Relaxed structures: P63/mmc BaAgSb(0001) on Fd-3m Si(111)

4 cells of BaAgSb(0001) on 7 of Si(111), with [2-1-10] along [2-31]; the film is strained by +4.9% and +4.9% in the plane and −3.7% along its normal. The learned potential PET-MAD placed the film on the substrate, for up to three pairs of terminations. DFT then relaxed up to 6 Å on each side of the interface, with the rest of the substrate held and the rest of the film rigid, and the same atoms of each slab alone.

The interface (20 Ag, 20 Ba, 7 H, 20 Sb and 112 Si atoms), relaxed in r2SCAN+rVV10:
179
Lattice="-1.9202 9.9774 0 -7.6806 -6.6516 0 0 0 64" pbc="T T F"
H -5.749 -3.32 7.7
H -7.669 0.006 7.7
H -3.829 0.006 7.7
H -9.589 3.332 7.7
H -5.749 3.332 7.7
H -1.909 3.332 7.7
H -3.829 6.657 7.7
Si -5.752 -3.322 9.194
Si -7.672 0.004 9.194
Si -3.832 0.004 9.194
Si -9.592 3.33 9.194
Si -5.752 3.33 9.194
Si -1.911 3.33 9.194
Si -3.832 6.655 9.194
Si -7.673 -2.215 9.95
Si -3.833 -2.215 9.95
Si -5.753 1.111 9.95
Si -1.913 1.111 9.95
Si -7.673 4.437 9.95
Si -3.833 4.437 9.95
Si -1.912 7.763 9.95
Si -7.671 -2.214 12.3
Si -3.831 -2.214 12.3
Si -5.751 1.112 12.3
Si -1.911 1.112 12.3
Si -7.671 4.438 12.3
Si -3.831 4.438 12.3
Si -1.911 7.764 12.3
Si -7.671 -4.431 13.079
Si -5.751 -1.106 13.079
Si -1.911 -1.106 13.079
Si -7.671 2.22 13.079
Si -3.831 2.22 13.079
Si -5.751 5.546 13.079
Si -1.91 5.546 13.079
Si -7.681 -4.434 15.426
Si -5.76 -1.109 15.426
Si -1.92 -1.109 15.426
Si -7.681 2.217 15.426
Si -3.84 2.217 15.426
Si -5.76 5.543 15.426
Si -1.92 5.543 15.426
Si -5.76 -3.326 16.21
Si -7.681 0 16.21
Si -3.84 0 16.21
Si 0 0 16.21
Si -5.76 3.326 16.21
Si -1.92 3.326 16.21
Si -3.84 6.652 16.21
Si -5.76 -3.326 18.561
Si -7.681 0 18.561
Si -3.84 0 18.561
Si 0 0 18.561
Si -5.76 3.326 18.561
Si -1.92 3.326 18.561
Si -3.84 6.652 18.561
Si -7.681 -2.217 19.345
Si -3.84 -2.217 19.345
Si -5.76 1.109 19.345
Si -1.92 1.109 19.345
Si -7.681 4.434 19.345
Si -3.84 4.434 19.345
Si -1.92 7.76 19.345
Si -7.681 -2.217 21.697
Si -3.84 -2.217 21.697
Si -5.76 1.109 21.697
Si -1.92 1.109 21.697
Si -7.681 4.434 21.697
Si -3.84 4.434 21.697
Si -1.92 7.76 21.697
Si -7.681 -4.434 22.481
Si -5.76 -1.109 22.481
Si -1.92 -1.109 22.481
Si -7.681 2.217 22.481
Si -3.84 2.217 22.481
Si -5.76 5.543 22.481
Si -1.92 5.543 22.481
Si -7.681 -4.434 24.833
Si -5.76 -1.109 24.833
Si -1.92 -1.109 24.833
Si -7.681 2.217 24.833
Si -3.84 2.217 24.833
Si -5.76 5.543 24.833
Si -1.92 5.543 24.833
Si -5.76 -3.326 25.616
Si -7.681 0 25.616
Si -3.84 0 25.616
Si 0 0 25.616
Si -5.76 3.326 25.616
Si -1.92 3.326 25.616
Si -3.84 6.652 25.616
Si -5.764 -3.307 27.978
Si -7.686 0.011 27.988
Si -3.852 -0.013 27.972
Si -9.592 3.323 27.974
Si -5.743 3.327 27.98
Si -1.922 3.344 27.981
Si -3.829 6.641 27.985
Si -1.927 1.108 28.697
Si -7.67 4.449 28.72
Si -7.682 -2.208 28.772
Si -3.823 -2.228 28.757
Si -5.751 1.113 28.769
Si -3.835 4.425 28.811
Si -1.933 7.771 28.789
Si -3.872 -2.31 31.138
Si -7.667 -2.147 31.147
Si -1.887 1.107 31.091
Si -7.584 4.423 31.064
Si -5.837 1.073 31.152
Si -3.803 4.515 31.213
Si -1.794 7.703 31.187
Si -1.882 -1.179 31.429
Si -3.868 2.22 31.527
Si -7.629 -4.414 31.612
Si -5.705 -1.14 31.952
Si -7.66 2.292 32.037
Si -5.741 5.513 32.052
Si -1.88 5.532 32.094
Ba -6.112 -5.085 34.457
Ba -7.382 0.029 34.471
Sb -8.186 -2.828 36.495
Ag -5.28 -2.183 36.528
Sb -4.394 0.53 36.477
Ag -1.521 1.132 36.452
Ag -2.519 6.12 36.485
Sb -9.184 2.202 36.614
Ag -6.229 2.769 36.641
Sb -5.352 5.51 36.611
Ba -2.457 -1.653 38.645
Ba -3.371 3.295 38.629
Ba -7.258 -0.045 38.746
Ba -6.316 -5.013 38.766
Ag -8.21 -2.785 40.932
Sb -5.33 -2.231 40.932
Ag -4.37 0.54 40.932
Sb -1.49 1.095 40.932
Ag -9.17 2.203 40.932
Sb -6.29 2.757 40.932
Ag -5.33 5.529 40.932
Sb -2.45 6.083 40.932
Ba -6.29 -5.003 43.148
Ba -2.45 -1.677 43.148
Ba -7.25 -0.014 43.148
Ba -3.41 3.312 43.148
Sb -8.21 -2.785 45.364
Ag -5.33 -2.231 45.364
Sb -4.37 0.54 45.364
Ag -1.49 1.095 45.364
Sb -9.17 2.203 45.364
Ag -6.29 2.757 45.364
Sb -5.33 5.529 45.364
Ag -2.45 6.083 45.364
Ba -6.29 -5.003 47.58
Ba -2.45 -1.677 47.58
Ba -7.25 -0.014 47.58
Ba -3.41 3.312 47.58
Ag -8.21 -2.785 49.796
Sb -5.33 -2.231 49.796
Ag -4.37 0.54 49.796
Sb -1.49 1.095 49.796
Ag -9.17 2.203 49.796
Sb -6.29 2.757 49.796
Ag -5.33 5.529 49.796
Sb -2.45 6.083 49.796
Ba -2.475 -1.683 51.964
Ba -3.435 3.306 51.964
Ba -6.264 -4.995 52.084
Ba -7.224 -0.007 52.084
Ag -1.423 1.108 54.052
Ag -2.383 6.097 54.052
Sb -8.234 -2.788 54.158
Sb -9.194 2.201 54.158
Ag -5.428 -2.246 54.316
Ag -6.388 2.743 54.316
Sb -4.352 0.547 54.368
Sb -5.312 5.536 54.368
Ba -2.336 -1.652 56.042
Ba -3.296 3.336 56.042

The strained slab of P63/mmc BaAgSb(0001) alone (20 Ag, 20 Ba and 20 Sb atoms), relaxed in r2SCAN+rVV10:
60
Lattice="-1.9202 9.9774 0 -7.6806 -6.6516 0 0 0 34.56" pbc="T T F"
Ba -6.146 -4.949 6.635
Ba -7.106 0.04 6.635
Sb -8.159 -2.755 8.287
Ag -1.533 1.119 8.349
Sb -9.12 2.233 8.287
Ag -2.493 6.105 8.349
Sb -4.351 0.563 8.503
Sb -5.312 5.551 8.502
Ag -5.239 -2.191 8.579
Ag -6.2 2.797 8.58
Ba -2.384 -1.641 10.552
Ba -3.345 3.348 10.553
Ba -6.265 -4.975 10.702
Ba -7.224 0.014 10.703
Ag -8.169 -2.753 12.848
Sb -5.289 -2.199 12.848
Ag -4.329 0.573 12.848
Sb -1.448 1.127 12.848
Ag -9.129 2.236 12.848
Sb -6.249 2.79 12.848
Ag -5.289 5.562 12.848
Sb -2.409 6.116 12.848
Ba -6.249 -4.97 15.064
Ba -2.409 -1.644 15.064
Ba -7.209 0.019 15.064
Ba -3.369 3.345 15.064
Sb -8.169 -2.753 17.28
Ag -5.289 -2.199 17.28
Sb -4.329 0.573 17.28
Ag -1.448 1.127 17.28
Sb -9.129 2.236 17.28
Ag -6.249 2.79 17.28
Sb -5.289 5.562 17.28
Ag -2.409 6.116 17.28
Ba -6.249 -4.97 19.495
Ba -2.409 -1.644 19.495
Ba -7.209 0.019 19.495
Ba -3.369 3.345 19.495
Ag -8.169 -2.753 21.711
Sb -5.289 -2.199 21.711
Ag -4.329 0.573 21.711
Sb -1.448 1.127 21.711
Ag -9.129 2.236 21.711
Sb -6.249 2.79 21.711
Ag -5.289 5.562 21.711
Sb -2.409 6.116 21.711
Ba -2.433 -1.65 23.88
Ba -3.393 3.338 23.88
Ba -6.223 -4.962 23.999
Ba -7.183 0.026 23.999
Ag -1.382 1.141 25.968
Ag -2.342 6.129 25.968
Sb -8.192 -2.755 26.074
Sb -9.152 2.234 26.074
Ag -5.387 -2.213 26.232
Ag -6.347 2.776 26.232
Sb -4.311 0.58 26.284
Sb -5.271 5.568 26.284
Ba -2.294 -1.62 27.958
Ba -3.254 3.369 27.958
